Relaxed structures: Pmmn RuB2(110) on I-42d CuGaSe2(110)

2 cells of RuB2(110) on 1 of CuGaSe2(110), with [1-11] along [1-11]; the film is strained by +1.2% and −2.0% in the plane and +0.2% along its normal. The learned potential PET-MAD placed the film on the substrate, for up to three pairs of terminations. DFT then relaxed up to 6 Å on each side of the interface, with the rest of the substrate held and the rest of the film rigid, and the same atoms of each slab alone.

The interface (40 B, 12 Cu, 12 Ga, 20 Ru and 24 Se atoms), relaxed in r2SCAN+rVV10:
108
Lattice="6.7912 0 0 -2.1829 6.4309 0 0 0 48" pbc="T T F"
Se 3.39 2.473 6.756
Se -1.146 5.7 7.098
Ga 3.076 0.388 7.677
Cu 5.298 3.41 7.702
Cu 2.5 3.028 8.898
Ga 6.724 0.004 9.096
Se 0.098 2.423 9.111
Se 2.306 5.522 9.106
Se 3.437 2.401 11.042
Ga -1.067 3.226 11.066
Se -1.071 5.647 11.086
Cu 1.205 6.423 11.052
Cu 0 0 13.045
Ga 2.304 3.215 13.045
Se 2.343 5.639 13.03
Se 0.021 2.399 13.06
Ga 3.396 0 15.023
Se 3.435 2.424 15.038
Cu -1.091 3.215 15.023
Se -1.07 5.615 15.007
Ga 0 0 17.001
Se 0.039 2.424 16.985
Cu 2.304 3.215 17.001
Se 2.326 5.615 17.016
Cu 3.396 0 18.979
Se 3.417 2.399 18.963
Ga -1.091 3.215 18.979
Se -1.052 5.639 18.994
Se 2.343 5.639 20.941
Cu 0 0 20.956
Se 0.021 2.399 20.972
Ga 2.304 3.215 20.956
Ga 3.396 0 22.934
Se 3.435 2.424 22.95
Cu -1.091 3.215 22.934
Se -1.07 5.615 22.919
Se 0.054 2.423 24.884
Cu 2.303 3.21 24.895
Se 2.318 5.588 24.913
Ga 4.597 6.427 24.918
Se 3.467 2.317 26.768
Cu 1.113 6.379 26.811
Ga 5.691 3.216 26.867
Se -1.142 5.626 26.957
Se 0.165 2.276 28.725
Se 2.156 5.467 28.755
Ga 2.681 3.078 28.907
Cu 4.405 6.259 28.956
B 3.293 6.202 30.72
B 0.964 3.019 30.783
B 2.529 0.498 30.891
B 4.834 3.742 30.859
Ru 5.946 1.918 31.194
Ru 3.06 2.535 31.243
Ru 1.428 5.147 31.204
Ru -1.447 5.743 31.317
B 4.179 0.729 31.568
B 1.252 1.444 31.626
B -0.338 3.946 31.567
B 3.548 4.675 31.646
B -0.667 2.815 33.136
B 1.64 6.041 33.148
B 2.197 2.08 33.178
B 4.508 5.305 33.189
Ru 4.311 1.624 33.639
Ru -0.16 4.827 33.648
Ru 0.435 0.979 33.664
Ru 2.744 4.191 33.654
B 2.537 0.521 34.119
B 0.912 3.007 34.124
B 4.849 3.74 34.121
B 3.214 6.224 34.128
B 3.464 1.193 35.604
B 0.592 1.923 35.605
B -1.023 4.409 35.604
B 2.896 5.138 35.605
Ru 1.698 0.085 36.083
Ru 5.545 0.736 36.078
Ru 4.002 3.3 36.083
Ru 1.057 3.952 36.078
B 2.168 2.114 36.557
B -0.708 2.843 36.557
B 4.472 5.33 36.557
B 1.596 6.058 36.557
B 4.702 0.304 38.036
B 1.83 1.029 38.036
B 0.215 3.519 38.036
B 4.134 4.244 38.036
Ru 5.241 2.418 38.478
Ru 2.3 3.058 38.475
Ru 0.753 5.633 38.478
Ru 4.605 6.273 38.475
B 3.417 1.226 38.99
B 0.541 1.951 38.991
B -1.071 4.441 38.99
B 2.845 5.167 38.991
B 3.087 0.1 40.609
B 1.503 2.624 40.61
B 5.391 3.316 40.609
B 3.807 5.839 40.61
Ru -0.268 1.507 40.882
Ru 3.577 2.136 40.884
Ru 2.037 4.722 40.882
Ru -0.91 5.352 40.884
B 4.668 0.36 41.282
B 1.762 1.042 41.28
B 0.181 3.575 41.282
B 4.066 4.258 41.28

The strained slab of Pmmn RuB2(110) alone (40 B and 20 Ru atoms), relaxed in r2SCAN+rVV10:
60
Lattice="6.7912 0 0 -2.1829 6.4309 0 0 0 24" pbc="T T F"
B 2.553 0.458 6.782
B 0.967 2.982 6.783
B 4.857 3.673 6.782
B 3.271 6.199 6.783
Ru 5.959 1.883 7.194
Ru 3.016 2.516 7.193
Ru 1.471 5.098 7.194
Ru -1.471 5.731 7.193
B 4.141 0.711 7.458
B 1.238 1.397 7.46
B -0.346 3.927 7.458
B 3.542 4.613 7.458
B 2.199 2.074 9.077
B -0.675 2.801 9.077
B 4.503 5.29 9.077
B 1.629 6.016 9.076
Ru 0.439 0.96 9.595
Ru 4.299 1.611 9.589
Ru 2.743 4.176 9.595
Ru -0.188 4.827 9.589
B 2.526 0.512 10.035
B 0.908 2.995 10.034
B 4.83 3.728 10.035
B 3.212 6.21 10.034
B 3.452 1.18 11.524
B 0.58 1.909 11.526
B -1.035 4.395 11.524
B 2.884 5.124 11.526
Ru 1.686 0.071 12.003
Ru 5.532 0.722 11.998
Ru 3.99 3.287 12.003
Ru 1.045 3.938 11.998
B 2.156 2.1 12.477
B -0.72 2.829 12.477
B 4.46 5.316 12.477
B 1.584 6.044 12.477
B 4.69 0.29 13.956
B 1.817 1.015 13.956
B 0.203 3.505 13.956
B 4.122 4.23 13.956
Ru 5.228 2.404 14.399
Ru 2.288 3.044 14.395
Ru 0.741 5.619 14.399
Ru 4.592 6.259 14.395
B 3.404 1.212 14.91
B 0.529 1.937 14.911
B -1.083 4.428 14.91
B 2.833 5.153 14.911
B 3.075 0.086 16.529
B 1.491 2.61 16.53
B 5.379 3.302 16.529
B 3.795 5.826 16.53
Ru -0.28 1.493 16.802
Ru 3.565 2.122 16.804
Ru 2.024 4.708 16.802
Ru -0.923 5.338 16.804
B 4.656 0.346 17.202
B 1.75 1.028 17.2
B 0.169 3.562 17.202
B 4.054 4.244 17.2
